Relaxed structures from a DFT study of interstitial H in amorphous In-Ga-Zn oxide (In:Ga:Zn = 2:3:1)

They can include metastable forms and reference structures, such as a clean host or a free molecule. Learned potentials proposed many of the starting structures, and made any amorphous part.

A periodic cell (Ga36HIn24O102Zn12, charge +1), relaxed in HSE06:
175
Lattice="12.9499 0 0 0 12.9499 0 0 0 12.9499" pbc="T T T"
O 11.75 9.648 -0.001
In 11.644 3.149 0.143
O 7.888 6.36 0.181
O 0.218 6.934 0.159
Ga 0.322 12.826 0.295
Zn 9.99 10.386 0.438
O 0.286 1.788 0.49
O 6.316 8.794 0.598
O 4.993 0.726 0.712
Zn 9.55 5.603 0.804
O 6.716 11.387 0.966
O 1.488 11.55 1.135
In 6.513 5.157 1.256
O 10.087 2.024 1.442
O 3.053 5.502 1.468
O 9.468 11.999 1.51
In 3.004 0.14 1.57
O 2.644 2.416 1.565
Ga 8.339 2.511 1.587
In 12.172 8.349 1.585
O 5.431 3.372 1.694
O 12.642 4.163 1.7
O 12.1 12.55 1.748
In 1.035 5.711 1.799
O 10.404 6.877 1.937
O 1.917 8.427 1.88
Ga 7.761 12.48 1.936
In 3.902 7.683 2.124
Ga 6.593 9.833 2.124
O 8.235 4.269 2.208
O 10.166 9.554 2.233
Ga 10.868 0.745 2.497
O 7.403 1.194 2.491
Zn 5.492 1.437 2.596
In 0.76 2.422 2.589
O 5.613 6.471 2.572
In 3.66 3.914 2.776
O 4.915 9.542 2.821
O 7.689 8.464 3.031
O 0.057 6.911 3.116
Ga 9.487 8.081 3.081
In 0.543 11.594 3.073
O 4.254 12.531 3.142
O 1.61 0.515 3.211
O 12.805 9.567 3.231
Ga 9.579 11.054 3.253
O 7.613 11.213 3.381
O 11.989 1.882 3.509
Zn 11.417 5.964 3.514
O 1.655 4.042 3.715
Ga 1.556 8.69 3.766
Ga 4.05 10.807 3.822
Ga 6.685 7.156 3.887
O 10.2 12.694 3.933
O 4.399 2.159 4.065
Ga 8.474 4.276 4.093
O 3.107 7.675 4.098
O 2.236 10.577 4.172
O 9.225 2.497 4.392
Zn 3.139 0.711 4.475
O 8.075 6.107 4.486
O 10.584 7.569 4.543
O 4.384 4.76 4.631
O 10.245 4.891 4.565
O 9.951 10.113 4.772
In 11.167 3.022 4.979
O 7.056 3.496 5.101
In 11.82 9.287 5.152
O 12.562 11.561 5.156
Zn 6.865 11.726 5.194
Ga 5.251 3.282 5.284
Ga 1.312 4.495 5.439
O 5.793 7.679 5.378
O 4.96 11.119 5.391
In 3.975 6.539 5.603
O 0.815 8.768 5.629
Ga 11.044 12.625 5.581
Ga 8.078 2.009 5.743
Ga 9.483 6.588 5.726
O 6.952 0.591 5.868
O 12.489 4.377 5.975
O 2.24 0.336 6.106
O 1.927 6.087 6.09
O 11.333 1.366 6.23
In 1.354 11.39 6.305
O 8.676 8.184 6.398
Ga 9.384 10.018 6.523
O 7.545 10.414 6.561
O 2.096 3.314 6.69
Ga 6.857 8.471 6.673
Ga 1.09 7.507 6.921
O 10.089 11.803 6.93
O 5.189 2.764 7.043
Ga 4.392 10.75 7.077
O 11.121 9.432 7.248
Ga 1.86 1.589 7.377
O 8.867 2.481 7.376
O 9.839 5.973 7.412
O 2.694 10.323 7.419
Zn 5.866 0.879 7.492
H 1.775 3.844 7.488
O 12.358 7.005 7.543
O 4.418 5.965 7.604
Ga 12.166 5.151 7.679
O 5.455 9.326 7.685
O 5.196 12.075 8.136
In 10.913 1.916 8.164
Ga 4.984 4.234 8.183
O 6.991 7.3 8.196
O 0.468 11.788 8.196
Zn 6.738 10.83 8.298
O 0.296 1.752 8.406
O 2.098 7.798 8.424
O 0.894 4.783 8.504
In 11.469 11.217 8.452
Ga 8.75 6.938 8.575
O 2.941 1.108 8.806
O 11.323 3.89 8.767
Ga 7.804 2.746 8.882
Ga 11.563 8.062 8.911
O 7.098 1.036 9.064
O 3.451 3.915 9.122
O 6.56 4.112 9.139
In 2.595 5.859 9.123
In 5.127 7.747 9.078
O 11.048 0.22 9.266
O 9.708 8.443 9.27
In 2.101 9.727 9.445
O 12.623 9.466 9.589
O 8.048 10.996 9.613
In 1.067 0.206 9.764
Zn 0.29 3.379 9.755
Zn 4.296 12.709 9.894
O 8.648 5.924 10.131
O 4.018 9.14 10.129
Ga 3.254 2.457 10.171
O 9.082 2.987 10.16
O 11.678 6.639 10.24
O 2.557 11.717 10.227
O 4.553 6.116 10.269
Ga 7.488 12.668 10.303
Ga 9.199 9.808 10.418
In 10.357 4.778 10.486
O 10.69 10.924 10.629
In 6.677 5.627 10.698
O 4.726 1.592 10.806
O 1.447 2.147 10.797
O 6.508 7.843 11.012
O 5.912 12.091 11.039
Ga 10.76 12.879 11.038
O 1.857 6.111 11.089
O 8.86 0.195 11.396
O 12.422 4.309 11.396
Ga 0.053 6.085 11.417
Ga 12.479 10.189 11.368
O 12.669 12.23 11.54
O 1.361 9.655 11.589
O 10.896 1.635 11.796
Ga 9.074 2.075 11.755
In 4.881 9.049 11.986
O 3.292 3.465 12.06
O 8.88 9.312 12.145
In 3.615 5.573 12.183
Zn 2.418 11.27 12.175
O 5.692 4.755 12.318
O 9.941 4.238 12.52
Ga 7.612 8.043 12.501
O 2.283 0.399 12.569
In 5.315 2.574 12.562
Ga 1.985 2.251 12.654
O 7.595 2.429 12.823
Ga 5.446 12.095 12.792
O 3.702 7.602 12.915
Zn 1.8 8.276 12.863
O 4.154 10.812 12.859

A periodic cell (Ga36HIn24O102Zn12, charge -1), relaxed in r2SCAN:
175
Lattice="12.9499 0 0 0 12.9499 0 0 0 12.9499" pbc="T T T"
In 11.653 3.176 0.249
O 7.922 6.367 0.184
O 0.271 6.937 0.182
Ga 0.342 12.869 0.268
Zn 10.018 10.429 0.442
O 0.291 1.84 0.558
O 6.337 8.793 0.636
O 4.96 0.742 0.74
Zn 9.559 5.588 0.856
O 6.692 11.388 1.002
O 9.807 1.847 1.121
O 1.508 11.578 1.141
In 6.513 5.175 1.25
O 3.147 5.548 1.408
O 9.423 12.025 1.519
In 2.961 0.202 1.62
O 2.599 2.465 1.628
Ga 8.164 2.509 1.592
In 12.197 8.336 1.559
O 12.04 12.444 1.604
O 5.462 3.367 1.706
O 12.528 4.321 1.84
In 1.135 5.738 1.917
O 10.416 6.886 1.932
O 1.937 8.46 1.868
Ga 7.71 12.484 1.989
In 3.933 7.718 2.106
Ga 10.7 0.601 2.246
O 8.236 4.255 2.234
O 10.117 9.558 2.218
Ga 6.603 9.809 2.175
O 7.347 1.182 2.594
Zn 5.432 1.395 2.648
O 5.641 6.502 2.568
In 0.717 2.507 2.766
In 3.701 3.968 2.798
O 4.906 9.573 2.845
O 11.68 1.941 3.038
In 0.495 11.601 3.048
O 0.066 6.993 3.14
Ga 9.51 8.068 3.114
O 7.699 8.43 3.099
O 12.78 9.585 3.214
O 4.23 12.58 3.183
O 1.54 0.525 3.257
Ga 9.544 11.002 3.288
Zn 11.486 5.848 3.386
O 7.593 11.187 3.414
O 1.745 4.384 3.624
Ga 1.536 8.661 3.752
Ga 4.032 10.851 3.841
Ga 6.7 7.087 3.939
O 10.203 12.634 3.879
O 4.378 2.18 4.077
Ga 8.51 4.209 4.131
O 3.096 7.643 4.081
O 2.222 10.576 4.171
O 9.282 2.471 4.461
O 10.301 4.859 4.523
O 8.096 6.044 4.542
O 10.629 7.522 4.537
Zn 3.046 0.837 4.551
O 4.579 4.811 4.598
H 0.36 2.678 4.675
In 11.338 2.958 4.839
O 9.899 10.015 4.78
O 7.066 3.42 5.119
O 12.532 11.522 5.147
In 11.829 9.251 5.154
Zn 6.885 11.694 5.249
Ga 5.234 3.264 5.332
O 5.793 7.655 5.406
O 4.987 11.103 5.401
Ga 1.321 4.335 5.508
Ga 11.007 12.584 5.546
In 3.932 6.493 5.604
O 0.838 8.75 5.626
Ga 9.582 6.493 5.707
Ga 8.125 1.984 5.804
O 7.018 0.536 5.936
O 12.473 4.406 6.085
O 2.315 0.259 6.184
O 11.342 1.313 6.152
O 2.458 3.102 6.206
O 1.925 6.007 6.168
In 1.367 11.369 6.272
O 8.725 8.073 6.503
Ga 9.397 9.963 6.558
O 7.559 10.337 6.589
Ga 6.874 8.414 6.703
Ga 1.101 7.471 6.921
O 10.044 11.791 6.913
O 5.26 2.725 7.092
Ga 4.397 10.756 7.087
O 11.136 9.445 7.242
Ga 1.975 1.751 7.29
O 9.943 5.906 7.423
O 2.708 10.297 7.411
Zn 5.904 0.864 7.537
O 8.896 2.461 7.453
O 4.438 5.939 7.607
O 12.353 7.069 7.562
Ga 12.065 5.193 7.724
O 5.462 9.315 7.689
In 11.005 1.932 8.082
Ga 4.991 4.207 8.208
O 6.987 7.261 8.239
O 0.484 11.733 8.188
O 5.221 12.059 8.166
O 0.356 1.825 8.3
Zn 6.741 10.787 8.341
O 2.166 7.799 8.4
In 11.464 11.22 8.436
Ga 8.792 6.947 8.523
O 0.713 4.932 8.706
O 2.954 1.135 8.784
O 11.29 3.856 8.846
Ga 7.84 2.723 8.975
In 5.04 7.72 9.026
Ga 11.603 8.05 8.978
O 7.118 1.013 9.12
O 3.425 3.894 9.101
In 2.538 5.804 9.065
O 11.13 0.242 9.233
O 6.567 4.09 9.172
O 9.734 8.457 9.264
In 2.089 9.745 9.434
In 1.085 0.242 9.648
O 12.668 9.459 9.604
O 8.072 11.002 9.625
Zn 0.265 3.392 9.765
Zn 4.313 12.725 9.901
O 8.687 5.944 10.104
O 4.029 9.181 10.109
Ga 3.221 2.452 10.177
O 2.573 11.752 10.224
O 9.008 3.001 10.335
O 4.569 6.101 10.255
O 11.656 6.667 10.32
Ga 9.227 9.809 10.427
Ga 7.539 12.668 10.366
In 10.346 4.739 10.558
O 10.718 10.933 10.598
In 6.703 5.66 10.669
O 4.7 1.577 10.808
O 1.409 2.155 10.798
O 6.538 7.879 11.029
Ga 10.832 12.929 11.017
O 1.886 6.172 11.083
O 5.944 12.088 11.078
O 8.938 0.178 11.45
Ga 0.083 6.083 11.43
Ga 12.502 10.219 11.369
O 12.424 4.324 11.492
O 12.696 12.24 11.517
O 1.382 9.69 11.606
O 11.009 1.689 11.736
Ga 9.143 2.054 11.945
In 4.925 9.095 11.96
O 3.277 3.476 12.059
In 3.631 5.612 12.17
O 8.894 9.347 12.164
Zn 2.425 11.314 12.173
O 5.7 4.783 12.308
Ga 7.636 8.058 12.524
O 2.268 0.447 12.586
In 5.304 2.587 12.556
O 9.914 4.204 12.601
Ga 1.953 2.302 12.686
O 7.477 2.398 12.813
Zn 1.823 8.276 12.841
Ga 5.43 12.118 12.824
O 3.731 7.665 12.889
O 11.744 9.652 12.934
O 4.149 10.824 12.865

A periodic cell (Ga36HIn24O102Zn12, charge -1), relaxed in HSE06:
175
Lattice="12.9499 0 0 0 12.9499 0 0 0 12.9499" pbc="T T T"
In 11.711 3.152 0.177
O 7.92 6.367 0.237
O 0.27 6.936 0.181
Ga 0.333 12.829 0.263
Zn 10.019 10.399 0.439
O 0.309 1.772 0.513
O 6.352 8.81 0.623
O 4.953 0.735 0.742
Zn 9.568 5.583 0.876
O 6.674 11.395 1.024
O 9.753 1.804 1.069
O 1.502 11.572 1.148
In 6.505 5.171 1.276
O 3.145 5.543 1.425
O 9.416 12.011 1.512
In 2.942 0.193 1.626
O 2.602 2.432 1.631
Ga 8.143 2.506 1.582
In 12.197 8.325 1.561
O 12.038 12.431 1.61
O 5.445 3.374 1.711
O 12.7 4.222 1.682
In 1.135 5.725 1.912
O 1.936 8.444 1.885
O 10.424 6.896 1.957
Ga 7.712 12.482 1.993
In 3.92 7.703 2.128
Ga 10.699 0.607 2.213
O 8.224 4.241 2.24
O 10.12 9.563 2.222
Ga 6.589 9.814 2.172
O 7.33 1.179 2.576
Zn 5.415 1.386 2.645
O 5.647 6.517 2.572
In 0.702 2.498 2.721
In 3.685 3.952 2.801
O 4.895 9.574 2.842
O 11.636 2.001 2.951
In 0.492 11.588 3.046
O 0.068 6.975 3.124
Ga 9.499 8.083 3.108
O 7.693 8.45 3.098
O 12.779 9.573 3.217
O 4.197 12.574 3.181
O 1.514 0.519 3.25
Ga 9.552 11.024 3.272
O 7.601 11.201 3.42
Zn 11.468 5.972 3.538
O 1.745 4.378 3.624
Ga 1.54 8.665 3.766
Ga 4.02 10.848 3.844
Ga 6.701 7.109 3.942
O 10.228 12.653 3.856
O 4.383 2.182 4.083
Ga 8.528 4.218 4.131
O 3.098 7.647 4.099
O 2.213 10.564 4.178
Zn 3.013 0.861 4.545
O 9.28 2.48 4.479
O 10.312 4.846 4.515
O 8.102 6.059 4.518
H 0.327 2.656 4.621
O 4.559 4.808 4.599
O 10.594 7.555 4.566
In 11.34 2.955 4.797
O 9.935 10.071 4.772
O 7.078 3.452 5.13
In 11.829 9.283 5.165
O 12.548 11.529 5.151
Zn 6.867 11.727 5.248
Ga 5.249 3.274 5.322
O 5.79 7.652 5.413
O 4.971 11.106 5.402
Ga 1.343 4.347 5.492
Ga 11.016 12.596 5.528
In 3.941 6.491 5.608
O 0.81 8.714 5.623
Ga 9.495 6.573 5.744
Ga 8.125 2.014 5.823
O 7.013 0.572 5.937
O 11.351 1.33 6.132
O 12.499 4.411 6.059
O 2.307 0.262 6.186
O 2.428 3.078 6.185
O 1.941 6.01 6.174
In 1.361 11.392 6.294
O 8.669 8.169 6.396
Ga 9.38 10.002 6.528
O 7.546 10.399 6.601
Ga 6.854 8.462 6.696
Ga 1.087 7.455 6.929
O 10.061 11.808 6.897
O 5.268 2.757 7.086
Ga 4.388 10.765 7.091
O 11.11 9.455 7.24
Ga 1.962 1.749 7.291
O 9.827 5.958 7.429
O 2.696 10.309 7.419
Zn 5.911 0.884 7.542
O 8.899 2.458 7.475
O 4.457 5.956 7.617
O 12.339 7.032 7.58
Ga 12.156 5.153 7.722
O 5.451 9.328 7.697
In 11.012 1.932 8.061
Ga 5.01 4.222 8.211
O 7.006 7.321 8.24
O 0.46 11.75 8.189
O 5.211 12.073 8.162
O 0.353 1.813 8.314
Zn 6.734 10.815 8.345
O 2.133 7.788 8.414
In 11.454 11.222 8.425
Ga 8.763 6.926 8.607
O 0.774 4.899 8.7
O 2.954 1.147 8.777
O 11.285 3.871 8.807
Ga 7.856 2.725 9
In 5.081 7.714 9.043
Ga 11.596 8.028 8.994
O 7.123 1.022 9.131
O 3.454 3.908 9.114
In 2.566 5.814 9.09
O 11.093 0.244 9.208
O 6.582 4.099 9.182
O 9.731 8.439 9.281
In 2.112 9.719 9.442
In 1.117 0.23 9.639
O 12.663 9.439 9.604
O 8.053 10.996 9.65
Zn 0.287 3.369 9.765
Zn 4.324 12.731 9.911
O 4.039 9.141 10.121
Ga 3.234 2.457 10.17
O 8.67 5.922 10.168
O 2.582 11.735 10.199
O 4.571 6.104 10.271
O 11.659 6.65 10.332
O 9.02 3.001 10.363
Ga 9.228 9.81 10.423
Ga 7.543 12.675 10.375
In 10.355 4.723 10.554
O 10.718 10.931 10.575
In 6.685 5.628 10.71
O 4.703 1.59 10.813
O 1.44 2.127 10.795
Ga 10.834 12.926 10.99
O 1.891 6.151 11.096
O 6.535 7.84 11.05
O 5.95 12.118 11.093
O 8.948 0.177 11.445
O 12.438 4.309 11.436
Ga 0.088 6.072 11.438
Ga 12.507 10.206 11.358
O 12.695 12.217 11.508
O 1.39 9.682 11.598
O 11.019 1.675 11.723
Ga 9.152 2.036 11.972
In 4.922 9.058 11.974
O 3.279 3.466 12.076
In 3.624 5.598 12.191
O 8.9 9.323 12.152
Zn 2.439 11.309 12.157
O 5.687 4.788 12.339
Ga 7.643 8.041 12.531
O 2.308 0.408 12.581
In 5.295 2.58 12.57
O 9.982 4.219 12.614
Ga 1.978 2.256 12.681
O 7.463 2.423 12.802
O 4.162 10.803 12.834
Ga 5.423 12.111 12.831
O 3.731 7.648 12.913
Zn 1.825 8.275 12.856
O 11.755 9.634 12.927

A periodic cell (Ga36HIn24O102Zn12, charge -1), relaxed in r2SCAN:
175
Lattice="12.9499 0 0 0 12.9499 0 0 0 12.9499" pbc="T T T"
O 11.741 9.678 0.003
O 0.219 6.917 0.129
In 11.617 3.177 0.189
O 7.956 6.404 0.195
Ga 0.356 12.854 0.339
O 0.285 1.842 0.535
Zn 10.008 10.449 0.468
O 6.327 8.788 0.619
O 5.03 0.762 0.666
Zn 9.598 5.624 0.821
O 6.819 11.377 0.946
In 6.554 5.179 1.201
O 1.551 11.592 1.173
O 3.108 5.505 1.39
O 10.115 2.031 1.503
In 12.205 8.333 1.549
In 3.039 0.208 1.638
O 2.65 2.47 1.559
Ga 8.357 2.509 1.628
O 9.534 12.077 1.571
O 5.489 3.388 1.674
O 12.549 4.252 1.779
O 1.922 8.342 1.81
O 12.16 12.557 1.796
In 1.103 5.732 1.852
O 10.423 6.912 1.938
Ga 7.796 12.489 1.97
In 3.961 7.717 2.057
Ga 6.634 9.832 2.133
O 8.269 4.29 2.197
O 10.157 9.603 2.236
Ga 10.885 0.71 2.545
O 7.408 1.198 2.535
In 0.759 2.498 2.611
O 5.638 6.459 2.553
Zn 5.483 1.284 2.659
In 3.718 3.944 2.741
O 4.986 9.496 2.87
O 4.477 12.444 2.929
O 0.059 6.919 3.12
Ga 9.538 8.126 3.124
O 7.727 8.453 3.052
In 0.625 11.573 3.115
O 12.821 9.535 3.182
O 1.67 0.584 3.294
Ga 9.616 11.063 3.329
Zn 11.454 5.894 3.433
O 7.646 11.213 3.406
O 12.031 1.853 3.555
O 1.663 4.189 3.641
Ga 1.59 8.665 3.711
Ga 4.091 10.854 3.764
Ga 6.701 7.145 3.874
O 4.374 2.119 4.039
O 3.099 7.561 4.011
O 2.311 10.482 3.978
O 10.271 12.663 4.027
Ga 8.452 4.269 4.085
O 9.22 2.501 4.344
O 10.246 4.901 4.544
O 8.064 6.085 4.532
O 10.635 7.525 4.548
O 4.454 4.736 4.591
Zn 2.786 1.208 4.771
O 9.905 9.969 4.776
In 11.172 3.044 4.97
O 7.045 3.453 5.078
In 11.874 9.259 5.135
O 12.595 11.444 5.062
Zn 6.872 11.679 5.214
Ga 5.241 3.224 5.263
O 5.8 7.664 5.363
O 4.961 11.153 5.365
Ga 1.368 4.362 5.501
In 3.973 6.501 5.545
O 0.862 8.665 5.564
Ga 8.099 1.978 5.716
Ga 9.552 6.521 5.701
Ga 11.134 12.602 5.712
O 6.976 0.553 5.853
O 2.207 2.833 6.042
O 12.511 4.347 6
O 11.127 1.431 6.237
O 1.976 5.965 6.162
O 2.29 0.22 6.334
O 8.711 8.071 6.547
Ga 9.392 9.967 6.556
O 7.522 10.309 6.56
In 1.103 11.536 6.62
Ga 6.83 8.444 6.685
Ga 1.151 7.461 6.895
O 9.938 11.768 6.91
O 5.194 2.703 7.028
Ga 4.286 10.814 7.018
H 12.353 12.533 7.057
O 11.188 9.477 7.273
Ga 1.896 1.7 7.445
O 8.785 2.526 7.372
O 9.949 5.92 7.4
O 2.601 10.339 7.386
Zn 5.877 0.832 7.467
O 4.459 5.917 7.527
O 12.4 7.029 7.528
O 5.348 9.339 7.602
Ga 12.071 5.169 7.672
Ga 4.964 4.199 8.133
O 5.181 12.059 8.127
In 10.805 1.942 8.188
O 6.912 7.319 8.241
O 2.28 7.771 8.339
Zn 6.664 10.751 8.309
O 0.309 1.696 8.448
In 11.419 11.323 8.431
Ga 8.741 6.978 8.466
O 0.736 4.818 8.585
O 11.271 3.865 8.789
O 0.566 11.462 8.764
O 2.976 1.146 8.866
Ga 7.738 2.725 8.892
In 4.85 7.735 8.882
Ga 11.577 8.014 8.924
O 3.387 3.874 9.007
O 7.113 0.978 9.053
O 6.508 4.091 9.132
In 2.49 5.774 9.058
O 9.72 8.432 9.248
O 10.929 0.255 9.294
In 2.034 9.818 9.465
O 8.051 10.951 9.566
Zn 0.239 3.348 9.743
O 12.722 9.169 9.758
In 1.182 0.225 9.905
Zn 4.383 12.759 9.924
O 8.625 5.918 10.012
O 3.977 9.18 10.091
Ga 3.292 2.502 10.202
O 9.04 2.942 10.162
O 4.512 6.123 10.197
O 11.61 6.558 10.238
Ga 7.535 12.619 10.294
Ga 9.227 9.792 10.401
O 2.728 11.78 10.351
In 10.308 4.772 10.489
In 6.637 5.741 10.571
O 10.751 10.893 10.556
O 4.818 1.657 10.768
O 1.453 2.198 10.829
O 6.551 7.892 11.026
O 1.845 6.128 11.061
O 5.959 12.072 11.061
Ga 10.809 12.877 11.082
O 8.887 0.131 11.434
O 12.42 4.272 11.434
Ga 0.035 6.052 11.394
Ga 12.496 10.151 11.359
O 12.648 12.264 11.605
O 1.398 9.743 11.655
O 10.893 1.648 11.823
Ga 9.069 2.033 11.761
In 4.936 9.079 11.908
O 3.326 3.483 12.027
In 3.634 5.604 12.139
O 5.734 4.802 12.249
O 8.906 9.371 12.154
Zn 2.494 11.288 12.262
O 9.9 4.247 12.529
Ga 7.645 8.078 12.518
O 2.277 0.451 12.607
In 5.379 2.602 12.559
Ga 1.986 2.305 12.672
O 3.738 7.635 12.845
Zn 1.815 8.244 12.79
Ga 5.492 12.098 12.83
O 7.624 2.397 12.854
O 4.229 10.784 12.911

A periodic cell (Ga36HIn24O102Zn12, charge -1), relaxed in HSE06:
175
Lattice="12.9499 0 0 0 12.9499 0 0 0 12.9499" pbc="T T T"
O 0.212 6.91 0.123
In 11.642 3.16 0.157
O 7.926 6.395 0.195
Ga 0.342 12.832 0.349
O 0.296 1.804 0.518
Zn 9.998 10.408 0.454
O 6.338 8.803 0.585
O 5.027 0.753 0.677
Zn 9.583 5.633 0.804
O 6.795 11.381 0.956
In 6.545 5.171 1.227
O 1.538 11.589 1.182
O 3.093 5.492 1.404
O 10.117 2.023 1.489
O 9.522 12.046 1.546
In 3.023 0.193 1.649
O 2.658 2.443 1.564
Ga 8.364 2.506 1.623
In 12.197 8.325 1.552
O 5.474 3.394 1.683
O 12.635 4.201 1.692
In 1.089 5.725 1.832
O 1.911 8.315 1.819
O 12.16 12.559 1.819
O 10.41 6.911 1.942
Ga 7.8 12.481 1.96
In 3.937 7.695 2.078
Ga 6.619 9.829 2.114
O 8.26 4.279 2.203
O 10.156 9.593 2.233
O 7.408 1.191 2.509
O 5.638 6.474 2.546
Ga 10.907 0.739 2.55
In 0.767 2.49 2.588
Zn 5.48 1.271 2.665
In 3.706 3.932 2.745
O 4.972 9.491 2.846
O 4.448 12.438 2.938
O 7.713 8.467 3.039
O 0.043 6.901 3.095
Ga 9.518 8.126 3.109
In 0.626 11.563 3.121
O 12.816 9.527 3.18
O 1.661 0.582 3.299
Ga 9.622 11.076 3.297
O 7.652 11.222 3.4
O 12.03 1.903 3.538
Zn 11.423 5.961 3.503
O 1.667 4.165 3.637
Ga 1.581 8.656 3.715
Ga 4.08 10.837 3.76
Ga 6.691 7.163 3.871
O 4.386 2.127 4.047
O 3.096 7.561 4.029
O 2.304 10.462 3.96
O 10.275 12.681 4.003
Ga 8.467 4.282 4.089
O 9.224 2.514 4.363
O 8.064 6.102 4.497
O 4.439 4.745 4.594
O 10.249 4.903 4.57
O 10.596 7.553 4.556
Zn 2.785 1.21 4.769
O 9.947 10.036 4.766
In 11.172 3.05 4.976
O 7.053 3.479 5.082
In 11.869 9.28 5.134
O 12.612 11.458 5.07
Zn 6.852 11.707 5.198
Ga 5.249 3.244 5.26
O 5.793 7.668 5.364
O 4.945 11.135 5.361
Ga 1.398 4.351 5.486
O 0.824 8.616 5.548
In 3.973 6.505 5.561
Ga 8.093 2.001 5.723
Ga 9.482 6.582 5.722
Ga 11.13 12.599 5.684
O 6.964 0.583 5.845
O 12.545 4.319 6
O 2.229 2.833 6.05
O 11.177 1.425 6.225
O 1.977 5.957 6.165
O 2.298 0.227 6.345
O 8.671 8.166 6.444
Ga 9.383 9.997 6.524
O 7.512 10.371 6.557
Ga 6.822 8.494 6.663
In 1.094 11.576 6.656
Ga 1.113 7.436 6.894
O 9.964 11.782 6.908
O 5.211 2.744 7.027
Ga 4.28 10.812 7.021
H 12.38 12.532 7.075
O 11.178 9.483 7.265
O 8.804 2.504 7.378
O 9.794 5.952 7.405
O 2.587 10.358 7.386
Zn 5.876 0.853 7.465
Ga 1.918 1.707 7.45
O 12.358 6.972 7.53
O 4.464 5.95 7.551
O 5.348 9.35 7.618
Ga 12.185 5.109 7.684
Ga 4.98 4.225 8.145
O 5.172 12.074 8.114
In 10.838 1.933 8.164
O 6.934 7.37 8.218
Zn 6.667 10.79 8.294
O 2.191 7.77 8.354
In 11.428 11.316 8.425
O 0.335 1.695 8.458
Ga 8.705 6.955 8.535
O 0.804 4.794 8.615
O 11.272 3.871 8.754
O 0.561 11.453 8.799
O 2.996 1.165 8.87
Ga 7.757 2.732 8.891
In 4.954 7.74 8.945
Ga 11.562 7.986 8.93
O 3.421 3.898 9.039
O 7.111 0.994 9.056
O 6.531 4.106 9.13
In 2.531 5.807 9.078
O 9.71 8.417 9.248
O 10.946 0.26 9.278
In 2.035 9.796 9.456
O 8.037 10.957 9.578
Zn 0.274 3.325 9.765
O 12.694 9.155 9.756
In 1.212 0.215 9.897
Zn 4.392 12.766 9.927
O 8.609 5.918 10.084
O 3.964 9.134 10.102
Ga 3.309 2.513 10.211
O 9.043 2.964 10.17
O 4.527 6.117 10.221
O 11.612 6.537 10.245
O 2.739 11.771 10.332
Ga 7.537 12.631 10.294
Ga 9.229 9.798 10.382
In 10.318 4.766 10.475
O 10.746 10.898 10.541
In 6.634 5.686 10.634
O 4.823 1.672 10.794
O 1.484 2.162 10.836
O 6.518 7.861 11.015
O 1.852 6.12 11.073
O 5.966 12.102 11.068
Ga 10.819 12.882 11.063
O 8.899 0.146 11.411
O 12.436 4.255 11.407
Ga 0.042 6.035 11.395
Ga 12.491 10.141 11.351
O 1.395 9.735 11.641
O 12.636 12.249 11.618
O 10.895 1.649 11.813
Ga 9.075 2.037 11.756
In 4.91 9.053 11.925
O 3.317 3.477 12.046
O 8.903 9.341 12.122
In 3.625 5.589 12.157
Zn 2.489 11.286 12.247
O 5.717 4.786 12.286
O 9.949 4.264 12.521
Ga 7.633 8.063 12.489
O 2.3 0.422 12.618
In 5.371 2.591 12.587
Ga 2.003 2.268 12.678
O 7.636 2.412 12.849
Zn 1.806 8.236 12.793
Ga 5.482 12.096 12.828
O 3.732 7.615 12.868
O 11.741 9.649 12.942
O 4.228 10.779 12.88
